Relaxed crystal structures

Ba2AgHfAsO3 (P4/nmm), relaxed in r2SCAN:
{"group": "P4/nmm", "origin": 2, "cell": {"a": 4.286, "c": 16.036}, "sites": [["Ag", "2a", 0.75, 0.25, 0], ["As", "2c", 0.25, 0.25, 0.1094], ["Ba", "2c", 0.25, 0.25, 0.8288], ["Ba", "2c", 0.25, 0.25, 0.5873], ["Hf", "2c", 0.25, 0.25, 0.2968], ["O", "4f", 0.75, 0.25, 0.2973], ["O", "2c", 0.25, 0.25, 0.4226]]}

LuAgOTe (P4/nmm), relaxed in r2SCAN:
{"group": "P4/nmm", "origin": 2, "cell": {"a": 3.983, "c": 9.998}, "sites": [["Lu", "2c", 0.25, 0.25, 0.1027], ["Ag", "2b", 0.75, 0.25, 0.5], ["Te", "2c", 0.25, 0.25, 0.7135], ["O", "2a", 0.75, 0.25, 0]]}

ThAgAsO (R-3m), relaxed in r2SCAN:
{"group": "R-3m", "cell": {"a": 4.19, "c": 31.082}, "sites": [["Th", "6c", 0, 0, 0.3831], ["Ag", "6c", 0, 0, 0.194], ["As", "6c", 0, 0, 0.1047], ["O", "6c", 0, 0, 0.309]]}

ThAgAsO (P4/mmm), relaxed in r2SCAN:
{"group": "P4/mmm", "cell": {"a": 3.981, "c": 18.789}, "sites": [["Th", "1a", 0, 0, 0], ["Th", "2h", 0.5, 0.5, 0.3532], ["Th", "1b", 0, 0, 0.5], ["Ag", "4i", 0, 0.5, 0.1812], ["As", "2h", 0.5, 0.5, 0.0779], ["As", "2g", 0, 0, 0.2817], ["O", "4i", 0, 0.5, 0.4262]]}

ThAgAsO (Cmme), relaxed in r2SCAN:
{"group": "Cmme", "cell": {"a": 5.708, "b": 5.65, "c": 9.659}, "sites": [["Th", "4g", 0, 0.25, 0.1389], ["Ag", "4d", 0, 0, 0.5], ["As", "4g", 0, 0.25, 0.7214], ["O", "4a", 0.25, 0, 0]]}
